Relaxed structures: Fm-3m NaCl(110) on Fm-3m CrN(100)

3 cells of NaCl(110) on 4 of CrN(100), with [001] along [01-1]; the film is strained by +3.9% and +1.4% in the plane and −1.5% along its normal. The learned potential PET-MAD placed the film on the substrate, for up to three pairs of terminations. DFT then relaxed up to 6 Å on each side of the interface, with the rest of the substrate held and the rest of the film rigid, and the same atoms of each slab alone.

The interface (30 Cl, 88 Cr, 88 N and 30 Na atoms), relaxed in r2SCAN+rVV10:
236
Lattice="0 5.7655 0 -11.9412 0 0 0 0 56" pbc="T T F"
N -10.449 0.397 7.516
N -7.463 0.397 7.516
N -4.478 0.397 7.516
N -1.493 0.397 7.516
Cr -8.956 1.839 7.516
Cr -5.971 1.839 7.516
Cr -2.985 1.839 7.516
Cr 0 1.839 7.516
N -10.449 3.28 7.516
N -7.463 3.28 7.516
N -4.478 3.28 7.516
N -1.493 3.28 7.516
Cr -8.956 4.721 7.516
Cr -5.971 4.721 7.516
Cr -2.985 4.721 7.516
Cr 0 4.721 7.516
Cr -10.449 0.502 9.589
Cr -7.463 0.502 9.589
Cr -4.478 0.502 9.589
Cr -1.493 0.502 9.589
N -8.956 1.943 9.589
N -5.971 1.943 9.589
N -2.985 1.943 9.589
N 0 1.943 9.589
Cr -10.449 3.385 9.589
Cr -7.463 3.385 9.589
Cr -4.478 3.385 9.589
Cr -1.493 3.385 9.589
N -8.956 4.826 9.589
N -5.971 4.826 9.589
N -2.985 4.826 9.589
N 0 4.826 9.589
N -10.449 0.606 11.661
N -7.463 0.606 11.661
N -4.478 0.606 11.661
N -1.493 0.606 11.661
Cr -8.956 2.048 11.661
Cr -5.971 2.048 11.661
Cr -2.985 2.048 11.661
Cr 0 2.048 11.661
N -10.449 3.489 11.661
N -7.463 3.489 11.661
N -4.478 3.489 11.661
N -1.493 3.489 11.661
Cr -8.956 4.93 11.661
Cr -5.971 4.93 11.661
Cr -2.985 4.93 11.661
Cr 0 4.93 11.661
Cr -10.449 0.711 13.733
Cr -7.463 0.711 13.733
Cr -4.478 0.711 13.733
Cr -1.493 0.711 13.733
N -8.956 2.152 13.733
N -5.971 2.152 13.733
N -2.985 2.152 13.733
N 0 2.152 13.733
Cr -10.449 3.593 13.733
Cr -7.463 3.593 13.733
Cr -4.478 3.593 13.733
Cr -1.493 3.593 13.733
N -8.956 5.035 13.733
N -5.971 5.035 13.733
N -2.985 5.035 13.733
N 0 5.035 13.733
N -10.449 0.815 15.806
N -7.463 0.815 15.806
N -4.478 0.815 15.806
N -1.493 0.815 15.806
Cr -8.956 2.256 15.806
Cr -5.971 2.256 15.806
Cr -2.985 2.256 15.806
Cr 0 2.256 15.806
N -10.449 3.698 15.806
N -7.463 3.698 15.806
N -4.478 3.698 15.806
N -1.493 3.698 15.806
Cr -8.956 5.139 15.806
Cr -5.971 5.139 15.806
Cr -2.985 5.139 15.806
Cr 0 5.139 15.806
Cr -10.449 0.919 17.878
Cr -7.463 0.919 17.878
Cr -4.478 0.919 17.878
Cr -1.493 0.919 17.878
N -8.956 2.361 17.878
N -5.971 2.361 17.878
N -2.985 2.361 17.878
N 0 2.361 17.878
Cr -10.449 3.802 17.878
Cr -7.463 3.802 17.878
Cr -4.478 3.802 17.878
Cr -1.493 3.802 17.878
N -8.956 5.244 17.878
N -5.971 5.244 17.878
N -2.985 5.244 17.878
N 0 5.244 17.878
N -10.449 1.024 19.951
N -7.463 1.024 19.951
N -4.478 1.024 19.951
N -1.493 1.024 19.951
Cr -8.956 2.465 19.951
Cr -5.971 2.465 19.951
Cr -2.985 2.465 19.951
Cr 0 2.465 19.951
N -10.449 3.906 19.951
N -7.463 3.906 19.951
N -4.478 3.906 19.951
N -1.493 3.906 19.951
Cr -8.956 5.348 19.951
Cr -5.971 5.348 19.951
Cr -2.985 5.348 19.951
Cr 0 5.348 19.951
Cr -10.449 1.128 22.023
Cr -7.463 1.128 22.023
Cr -4.478 1.128 22.023
Cr -1.493 1.128 22.023
N -8.956 2.57 22.023
N -5.971 2.57 22.023
N -2.985 2.57 22.023
N 0 2.57 22.023
Cr -10.449 4.011 22.023
Cr -7.463 4.011 22.023
Cr -4.478 4.011 22.023
Cr -1.493 4.011 22.023
N -8.956 5.452 22.023
N -5.971 5.452 22.023
N -2.985 5.452 22.023
N 0 5.452 22.023
N -10.449 1.229 24.084
N -7.464 1.23 24.077
N -4.477 1.23 24.078
N -1.493 1.229 24.084
Cr -8.959 2.68 24.074
Cr -5.971 2.68 24.073
Cr -2.982 2.68 24.074
Cr 0 2.681 24.078
N -10.448 4.117 24.081
N -7.463 4.117 24.077
N -4.478 4.117 24.077
N -1.493 4.117 24.081
Cr -8.957 5.554 24.088
Cr -5.97 5.557 24.078
Cr -2.984 5.553 24.09
Cr 0 5.552 24.095
Cr -7.465 1.348 26.146
Cr -4.477 1.347 26.147
Cr -10.45 1.338 26.161
Cr -1.493 1.337 26.162
N -8.958 2.761 26.157
N -5.971 2.762 26.157
N -2.984 2.761 26.157
N -0.001 2.761 26.158
Cr -10.45 4.246 26.176
Cr -7.467 4.233 26.159
Cr -4.473 4.234 26.16
Cr -1.49 4.247 26.177
N -5.97 5.645 26.186
N -8.957 5.651 26.205
N -2.984 5.652 26.206
N 0 5.654 26.206
Cr -8.979 2.899 28.097
Cr -5.969 2.898 28.108
Cr -2.962 2.9 28.095
Cr -0.001 2.9 28.093
Cr -8.929 0.016 28.245
Cr -5.972 0.018 28.167
N -10.446 1.457 28.222
N -7.459 1.457 28.191
N -4.486 1.456 28.195
N -1.498 1.457 28.224
N -10.444 4.308 28.216
N -7.457 4.305 28.199
N -4.482 4.305 28.199
N -1.493 4.308 28.216
Cr -11.94 0.016 28.283
Cr -3.013 0.016 28.255
Cl -11.907 0.013 30.881
Cl -3.752 0.026 30.934
Cl -8.083 0.038 30.96
Na -7.91 2.942 30.968
Na -3.945 2.92 30.976
Na -11.893 2.9 31.079
Na -5.925 0.035 32.746
Na -9.947 0.03 32.848
Na -1.907 0.025 32.847
Cl -5.925 2.916 32.81
Cl -9.906 2.912 32.885
Cl -1.947 2.907 32.885
Cl -11.897 0.029 34.82
Cl -7.904 0.03 34.805
Cl -3.948 0.03 34.798
Na -11.897 2.913 34.843
Na -7.91 2.913 34.82
Na -3.943 2.913 34.822
Na -9.907 0.03 36.759
Na -5.926 0.03 36.759
Na -1.946 0.03 36.759
Cl -9.907 2.913 36.759
Cl -5.926 2.913 36.759
Cl -1.946 2.913 36.759
Cl -11.897 0.03 38.693
Cl -7.916 0.03 38.693
Cl -3.936 0.03 38.693
Na -11.897 2.913 38.693
Na -7.916 2.913 38.693
Na -3.936 2.913 38.693
Na -9.907 0.03 40.627
Na -5.926 0.03 40.627
Na -1.946 0.03 40.627
Cl -9.907 2.913 40.627
Cl -5.926 2.913 40.627
Cl -1.946 2.913 40.627
Cl -11.897 0.03 42.56
Cl -7.916 0.03 42.56
Cl -3.936 0.03 42.56
Na -11.897 2.913 42.56
Na -7.916 2.913 42.56
Na -3.936 2.913 42.56
Na -9.909 0.031 44.464
Na -5.929 0.031 44.464
Na -1.949 0.031 44.464
Cl -9.906 2.913 44.508
Cl -5.926 2.913 44.508
Cl -1.946 2.913 44.508
Cl -11.897 0.03 46.419
Cl -7.917 0.03 46.419
Cl -3.936 0.03 46.419
Na -11.891 2.917 46.504
Na -7.911 2.917 46.504
Na -3.93 2.917 46.504
Na -9.91 0.036 48.188
Na -5.929 0.036 48.188
Na -1.949 0.036 48.188
Cl -9.902 2.912 48.371
Cl -5.922 2.912 48.371
Cl -1.941 2.912 48.371

The strained slab of Fm-3m NaCl(110) alone (30 Cl and 30 Na atoms), relaxed in r2SCAN+rVV10:
60
Lattice="0 5.7655 0 -11.9412 0 0 0 0 30.72" pbc="T T F"
Cl -11.897 0.035 6.649
Cl -7.917 0.035 6.649
Cl -3.936 0.035 6.649
Na -11.902 2.921 6.83
Na -7.921 2.921 6.83
Na -3.941 2.921 6.83
Na -9.907 0.037 8.515
Na -5.926 0.037 8.515
Na -1.946 0.037 8.515
Cl -9.91 2.919 8.601
Cl -5.929 2.919 8.601
Cl -1.949 2.919 8.601
Cl -11.898 0.036 10.514
Cl -7.918 0.036 10.514
Cl -3.937 0.036 10.514
Na -11.899 2.919 10.553
Na -7.919 2.919 10.553
Na -3.939 2.919 10.553
Na -9.908 0.037 12.459
Na -5.928 0.037 12.459
Na -1.947 0.037 12.459
Cl -9.908 2.92 12.459
Cl -5.928 2.92 12.459
Cl -1.947 2.92 12.459
Cl -11.899 0.037 14.393
Cl -7.918 0.037 14.393
Cl -3.938 0.037 14.393
Na -11.899 2.92 14.393
Na -7.918 2.92 14.393
Na -3.938 2.92 14.393
Na -9.908 0.037 16.326
Na -5.928 0.037 16.326
Na -1.947 0.037 16.326
Cl -9.908 2.92 16.326
Cl -5.928 2.92 16.326
Cl -1.947 2.92 16.326
Cl -11.899 0.037 18.26
Cl -7.918 0.037 18.26
Cl -3.938 0.037 18.26
Na -11.899 2.92 18.26
Na -7.918 2.92 18.26
Na -3.938 2.92 18.26
Na -9.911 0.037 20.163
Na -5.931 0.037 20.163
Na -1.95 0.037 20.163
Cl -9.908 2.92 20.207
Cl -5.928 2.92 20.207
Cl -1.947 2.92 20.207
Cl -11.899 0.037 22.119
Cl -7.919 0.037 22.119
Cl -3.938 0.037 22.119
Na -11.893 2.924 22.204
Na -7.913 2.924 22.204
Na -3.932 2.924 22.204
Na -9.911 0.043 23.887
Na -5.931 0.043 23.887
Na -1.95 0.043 23.887
Cl -9.904 2.919 24.071
Cl -5.923 2.919 24.071
Cl -1.943 2.919 24.071
